Relaxed structures from a DFT study of the aqueous cleavage of the In-As bond of In(OH)2(H2O)-AsH2 (a cluster model of InAs) by water; 3 further explicit waters, hydrolysis

They can include metastable forms and fragments. Learned potentials proposed many of the starting structures.

The reactants' complex (1 As, 14 H, 1 In and 7 O atoms, singlet), relaxed in B3LYP-D4 in a continuum of water:
23
pbc="F F F"
O -0.605 1.08 -1.412
In -1.252 1.017 0.599
O -0.438 -1.634 -1.666
O 0.888 1.105 1.36
As -2.735 2.77 1.786
O 2.069 1.168 -1.077
O -1.332 -1.077 0.859
O 2.159 -1.658 -0.868
O 1.158 -1.557 1.781
H -1.107 1.729 -1.928
H -0.841 -1.679 -0.764
H 1.107 0.178 1.657
H 1.458 1.233 0.551
H -3.944 1.837 1.75
H -3.11 3.418 0.454
H 1.116 1.202 -1.36
H 2.278 0.209 -1.091
H -2.139 -1.349 1.32
H -0.498 -0.661 -1.834
H 1.241 -1.747 -1.242
H 2.7 -2.32 -1.325
H 1.629 -1.725 0.937
H 0.2 -1.537 1.513

The products' complex (1 As, 14 H, 1 In and 7 O atoms, singlet), relaxed in B3LYP-D4 in a continuum of water:
23
pbc="F F F"
O 1.426 -2.396 -0.32
In 1.22 -0.414 -0.832
O 1.061 0.374 1.212
O -0.601 -0.003 -1.719
As 0.287 3.288 -0.444
O -0.335 -3.249 1.488
O 2.892 0.468 -1.619
O -2.563 0.143 0.084
O -1.066 -0.708 2.203
H 1.44 -2.954 -1.114
H 0.23 -0.016 1.668
H -1.7 -0.445 1.488
H -0.54 0.851 -2.176
H 0.89 3.025 -1.818
H 0.407 4.802 -0.567
H -3.266 -0.453 -0.214
H 0.161 -3.73 2.167
H 2.663 1.373 -1.882
H 0.346 -2.978 0.806
H -1.854 0.088 -0.621
H -1.146 3.255 -0.958
H 0.909 1.339 1.148
H -0.861 -1.66 2.02

An intermediate (1 As, 14 H, 1 In and 7 O atoms, singlet), relaxed in B3LYP-D4 in a continuum of water:
23
pbc="F F F"
O 0.404 1.631 1.562
In 0.956 0.549 -0.139
O 1.121 -1.238 1.334
O -0.545 -0.603 -1.074
As 0.635 2.697 -1.892
O 0.276 -3.082 -0.517
O 2.936 0.15 -0.598
O -2.607 -0.9 0.617
O -0.995 -0.301 2.825
H 0.01 2.476 1.297
H 0.873 -2.048 0.821
H -0.583 0.529 2.464
H -0.762 -0.25 -1.95
H 1.858 3.471 -2.309
H -0.248 3.836 -1.452
H -2.87 -1.831 0.565
H -0.482 -3.627 -0.256
H 3.244 0.799 -1.249
H -0.116 -2.236 -0.87
H -1.874 -0.8 -0.054
H 0.036 2.42 -3.246
H 0.388 -1.099 1.986
H -1.654 -0.545 2.135
